Relaxed structures: I41/amd Sn(101) on P-31m Ta2N(0001)

5 cells of Sn(101) on 4 of Ta2N(0001), with [1-3-1] along [1-100]; the film is strained by +4.2% and −4.5% in the plane and +0.6% along its normal. The learned potential PET-MAD placed the film on the substrate, for up to three pairs of terminations. DFT then relaxed up to 6 Å on each side of the interface, with the rest of the substrate held and the rest of the film rigid, and the same atoms of each slab alone.

The interface (N36Sn50Ta72), relaxed in r2SCAN+rVV10:
158
Lattice="0 9.1437 0 -10.5583 0 0 0 0 40.32" pbc="T T F"
N -7.917 1.526 6.623
N -2.638 1.526 6.623
N -10.555 3.047 6.62
N -5.276 3.047 6.62
N -10.557 6.098 6.623
N -5.278 6.098 6.623
N -7.915 7.619 6.62
N -2.636 7.619 6.62
Ta -8.759 0.001 7.568
Ta -3.48 0.001 7.568
Ta -6.178 1.562 7.57
Ta -0.899 1.562 7.57
Ta -8.816 3.018 7.568
Ta -3.537 3.018 7.568
Ta -6.119 4.573 7.568
Ta -0.84 4.573 7.568
Ta -8.817 6.134 7.57
Ta -3.538 6.134 7.57
Ta -6.176 7.59 7.568
Ta -0.897 7.59 7.568
N -10.555 0.003 8.8
N -5.276 0.003 8.8
N -7.916 4.575 8.8
N -2.637 4.575 8.8
Ta -9.676 1.527 9.987
Ta -4.397 1.527 9.987
Ta -7.037 3.045 9.983
Ta -1.758 3.045 9.983
Ta -9.679 4.571 9.984
Ta -4.4 4.571 9.984
Ta -7.037 6.098 9.987
Ta -1.758 6.098 9.987
Ta -9.677 7.616 9.983
Ta -4.398 7.616 9.983
Ta -7.04 9.142 9.984
Ta -1.761 9.142 9.984
N -7.918 1.526 11.224
N -2.639 1.526 11.224
N -5.279 3.049 11.223
N 0 3.049 11.223
N -5.279 6.098 11.224
N 0 6.098 11.224
N -7.919 7.621 11.223
N -2.64 7.621 11.223
Ta -8.798 0 12.477
Ta -3.519 0 12.477
Ta -6.159 1.524 12.477
Ta -0.88 1.524 12.477
Ta -8.799 3.048 12.477
Ta -3.519 3.048 12.477
Ta -6.159 4.572 12.477
Ta -0.88 4.572 12.477
Ta -8.799 6.096 12.477
Ta -3.519 6.096 12.477
Ta -6.159 7.62 12.477
Ta -0.88 7.62 12.477
N -5.279 0 13.69
N 0 0 13.69
N -7.919 4.572 13.69
N -2.64 4.572 13.69
Ta -7.039 0.001 14.898
Ta -9.677 1.526 14.895
Ta -4.399 1.526 14.896
Ta -7.046 3.044 14.902
Ta -1.765 3.046 14.895
Ta -9.677 4.571 14.891
Ta -4.398 4.57 14.899
Ta -7.039 6.097 14.893
Ta -1.762 6.101 14.892
Ta -9.677 7.618 14.893
Ta -4.4 7.619 14.897
Ta -1.759 9.139 14.895
N -2.646 1.523 16.145
N -10.552 3.043 16.137
N -5.282 3.05 16.149
N -10.553 6.106 16.135
N -5.285 6.094 16.144
N -7.915 7.615 16.145
N -2.642 7.621 16.149
N -7.922 1.532 16.154
Ta -0.895 4.577 17.333
Ta -3.526 0.003 17.395
Ta -6.152 1.529 17.388
Ta -0.869 1.508 17.365
Ta -8.811 3.042 17.424
Ta -3.52 3.055 17.385
Ta -6.165 4.564 17.392
Ta -8.804 6.09 17.389
Ta -3.527 6.099 17.384
Ta -6.145 7.625 17.381
Ta -0.875 7.619 17.386
Ta -8.797 9.136 17.378
N -5.271 0.019 18.608
N -7.912 4.572 18.595
N -2.639 4.58 18.587
N -10.551 9.132 18.58
Ta -1.574 3.043 19.65
Ta -1.749 6.169 19.729
Ta -7.084 9.14 19.743
Ta -1.817 0.071 19.777
Ta -9.622 1.488 19.817
Ta -4.395 1.599 19.828
Ta -4.404 4.533 19.848
Ta -9.685 4.647 19.838
Ta -6.988 6.171 19.755
Ta -9.632 7.591 19.828
Ta -6.991 3.061 19.854
Ta -4.389 7.615 19.859
Sn -2.844 2.853 22.084
Sn -0.155 9.022 22.146
Sn -7.748 1.259 22.212
Sn -10.406 2.974 22.162
Sn -7.976 5.075 22.153
Sn -3.4 6.011 22.151
Sn -0.338 6.072 22.225
Sn -6.398 7.697 22.152
Sn -3.468 9.123 22.272
Sn -5.596 3.315 22.431
Sn -5.068 1.048 24.81
Sn -0.813 2.72 24.931
Sn -7.59 4.694 25.028
Sn -3.434 6.393 25.003
Sn -9.622 8.415 24.97
Sn -6.209 7.351 25.127
Sn -10.423 5.552 25.228
Sn -7.997 1.776 25.269
Sn -1.973 9.021 25.307
Sn -3.657 3.566 25.615
Sn -3.725 0.561 27.643
Sn -10.06 2.39 27.643
Sn -5.837 4.218 27.643
Sn -1.614 6.047 27.643
Sn -7.949 7.876 27.643
Sn -6.568 1.352 28.314
Sn -2.344 3.181 28.314
Sn -8.679 5.009 28.314
Sn -4.456 6.838 28.314
Sn -0.233 8.667 28.314
Sn -2.285 0.19 30.494
Sn -8.62 2.019 30.494
Sn -4.397 3.848 30.494
Sn -0.174 5.676 30.494
Sn -6.509 7.505 30.494
Sn -5.14 0.993 31.109
Sn -0.916 2.822 31.109
Sn -7.251 4.651 31.109
Sn -3.028 6.479 31.109
Sn -9.363 8.308 31.109
Sn -7.247 1.652 33.227
Sn -3.023 3.481 33.227
Sn -9.358 5.309 33.227
Sn -5.135 7.138 33.227
Sn -0.912 8.967 33.227
Sn -3.744 0.611 33.802
Sn -10.079 2.44 33.802
Sn -5.856 4.269 33.802
Sn -1.633 6.097 33.802
Sn -7.968 7.926 33.802

The strained slab of I41/amd Sn(101) alone (Sn50), relaxed in r2SCAN+rVV10:
50
Lattice="0 9.1437 0 -10.5583 0 0 0 0 25.6" pbc="T T F"
Sn -9.918 2.346 6.839
Sn -2.307 3.183 6.816
Sn -4.642 6.93 7.324
Sn -7.427 7.867 7.294
Sn -8.692 5.125 7.377
Sn -0.256 8.677 7.362
Sn -7.044 1.671 7.546
Sn -3.094 0.353 7.593
Sn -5.086 3.997 7.617
Sn -1.032 5.803 7.59
Sn -0.714 2.759 9.541
Sn -2.854 6.488 9.823
Sn -9.084 8.223 9.79
Sn -4.915 0.983 9.862
Sn -7.069 4.589 9.874
Sn -5.832 7.292 10.22
Sn -1.522 0.006 10.345
Sn -3.573 3.622 10.309
Sn -9.979 5.392 10.327
Sn -7.864 1.768 10.441
Sn -3.592 0.572 12.544
Sn -9.927 2.401 12.544
Sn -5.704 4.23 12.544
Sn -1.481 6.059 12.544
Sn -7.816 7.887 12.544
Sn -6.435 1.363 13.216
Sn -2.212 3.192 13.216
Sn -8.546 5.021 13.216
Sn -4.323 6.85 13.216
Sn -0.1 8.678 13.216
Sn -2.152 0.202 15.396
Sn -8.487 2.03 15.396
Sn -4.264 3.859 15.396
Sn -0.041 5.688 15.396
Sn -6.376 7.517 15.396
Sn -5.007 1.004 16.011
Sn -0.783 2.833 16.011
Sn -7.118 4.662 16.011
Sn -2.895 6.491 16.011
Sn -9.23 8.319 16.011
Sn -7.114 1.663 18.129
Sn -2.891 3.492 18.129
Sn -9.226 5.321 18.129
Sn -5.002 7.15 18.129
Sn -0.779 8.978 18.129
Sn -3.612 0.622 18.704
Sn -9.947 2.451 18.704
Sn -5.723 4.28 18.704
Sn -1.5 6.109 18.704
Sn -7.835 7.937 18.704

The interface (N36Sn50Ta72), relaxed in r2SCAN+rVV10:
158
Lattice="0 9.1437 0 -10.5583 0 0 0 0 40.96" pbc="T T F"
N -7.917 1.527 6.811
N -2.637 1.527 6.811
N -10.556 6.098 6.811
N -5.277 6.098 6.811
Ta -8.761 0.024 7.776
Ta -3.482 0.024 7.776
Ta -6.195 1.557 7.781
Ta -0.916 1.557 7.781
Ta -8.8 3.008 7.773
Ta -3.521 3.008 7.773
Ta -6.121 4.596 7.776
Ta -0.842 4.596 7.776
Ta -8.835 6.129 7.781
Ta -3.555 6.129 7.781
Ta -6.161 7.58 7.773
Ta -0.882 7.58 7.773
N -10.556 0.004 8.985
N -5.277 0.004 8.985
N -7.916 4.576 8.985
N -2.637 4.576 8.985
Ta -7.043 0 10.16
Ta -1.764 0 10.16
Ta -9.672 1.527 10.165
Ta -4.393 1.527 10.165
Ta -7.039 3.042 10.158
Ta -1.76 3.042 10.158
Ta -9.682 4.572 10.16
Ta -4.403 4.572 10.16
Ta -7.032 6.099 10.165
Ta -1.753 6.099 10.165
Ta -9.679 7.614 10.158
Ta -4.399 7.614 10.158
N -7.917 1.526 11.409
N -2.638 1.526 11.409
N -5.28 3.049 11.405
N -0.001 3.049 11.405
N -10.556 6.097 11.409
N -5.277 6.097 11.409
N -7.92 7.621 11.405
N -2.64 7.621 11.405
Ta -8.798 0 12.656
Ta -3.519 0 12.656
Ta -6.159 1.524 12.656
Ta -0.88 1.524 12.656
Ta -8.799 3.048 12.656
Ta -3.519 3.048 12.656
Ta -6.159 4.572 12.656
Ta -0.88 4.572 12.656
Ta -8.799 6.096 12.656
Ta -3.519 6.096 12.656
Ta -6.159 7.62 12.656
Ta -0.88 7.62 12.656
N -5.279 0 13.869
N 0 0 13.869
N -7.919 4.572 13.869
N -2.64 4.572 13.869
Ta -7.039 0 15.082
Ta -1.76 0 15.082
Ta -9.678 1.524 15.082
Ta -4.399 1.524 15.082
Ta -7.039 3.048 15.082
Ta -1.76 3.048 15.082
Ta -9.678 4.572 15.082
Ta -4.399 4.572 15.082
Ta -7.039 6.096 15.082
Ta -1.76 6.096 15.082
Ta -9.678 7.62 15.082
Ta -4.399 7.62 15.082
N -7.919 1.522 16.326
N -2.64 1.521 16.329
N -5.282 3.045 16.331
N -0.006 3.045 16.33
N -5.28 6.096 16.323
N -0.005 6.097 16.326
N -7.919 7.625 16.332
N -2.639 7.619 16.331
Ta -6.161 1.523 17.581
Ta -0.88 1.527 17.587
Ta -3.534 3.04 17.58
Ta -8.808 3.05 17.567
Ta -6.162 4.569 17.569
Ta -0.89 4.566 17.575
Ta -8.798 6.105 17.571
Ta -3.52 6.098 17.576
Ta -6.164 7.613 17.58
Ta -0.885 7.621 17.583
Ta -8.796 9.143 17.584
Ta -3.516 9.134 17.581
N -7.924 4.573 18.744
N -2.655 4.567 18.748
N -10.557 0.006 18.76
N -5.278 9.135 18.751
Ta -7.017 3.023 19.947
Ta -4.399 1.529 19.992
Ta -9.682 1.556 20.017
Ta -1.734 3.053 20
Ta -4.436 4.547 19.974
Ta -9.723 4.572 19.958
Ta -7.064 6.101 20.003
Ta -1.805 6.113 20.005
Ta -9.674 7.62 19.997
Ta -4.383 7.609 20.012
Ta -7.04 9.11 19.988
Ta -1.765 9.111 20.022
N -10.546 3.076 20.932
N -2.646 7.619 20.948
N -5.286 3.025 21.006
N -7.936 7.619 21.009
Sn -8.017 4.486 22.404
Sn -0.071 0.107 22.528
Sn -7.943 1.475 22.452
Sn -2.598 1.566 22.471
Sn -2.579 4.543 22.471
Sn -5.225 6.068 22.477
Sn -0.153 6.218 22.543
Sn -5.189 9.09 22.508
Sn -5.353 3.037 23.27
Sn -7.923 7.493 23.253
Sn -9.738 4.347 24.865
Sn -1.51 7.83 25.056
Sn -7.64 0.739 25.388
Sn -0.168 1.533 25.394
Sn -3.077 2.146 25.532
Sn -5.354 6.011 25.46
Sn -2.605 5.062 25.602
Sn -4.84 8.888 25.675
Sn -7.035 3.608 26.012
Sn -9.293 7.088 26.024
Sn -9.2 0.972 28.021
Sn -4.976 2.8 28.021
Sn -0.753 4.629 28.021
Sn -7.088 6.458 28.021
Sn -2.865 8.287 28.021
Sn -6.357 0.18 28.693
Sn -2.134 2.009 28.693
Sn -8.469 3.838 28.693
Sn -4.246 5.667 28.693
Sn -0.022 7.495 28.693
Sn -0.082 1.342 30.873
Sn -6.416 3.171 30.873
Sn -2.193 5 30.873
Sn -8.528 6.828 30.873
Sn -4.305 8.657 30.873
Sn -7.785 0.539 31.488
Sn -3.562 2.368 31.488
Sn -9.897 4.197 31.488
Sn -5.674 6.026 31.488
Sn -1.45 7.854 31.488
Sn -1.455 1.709 33.606
Sn -7.79 3.538 33.606
Sn -3.567 5.367 33.606
Sn -9.902 7.196 33.606
Sn -5.678 9.024 33.606
Sn -9.181 0.921 34.181
Sn -4.957 2.75 34.181
Sn -0.734 4.579 34.181
Sn -7.069 6.408 34.181
Sn -2.846 8.236 34.181
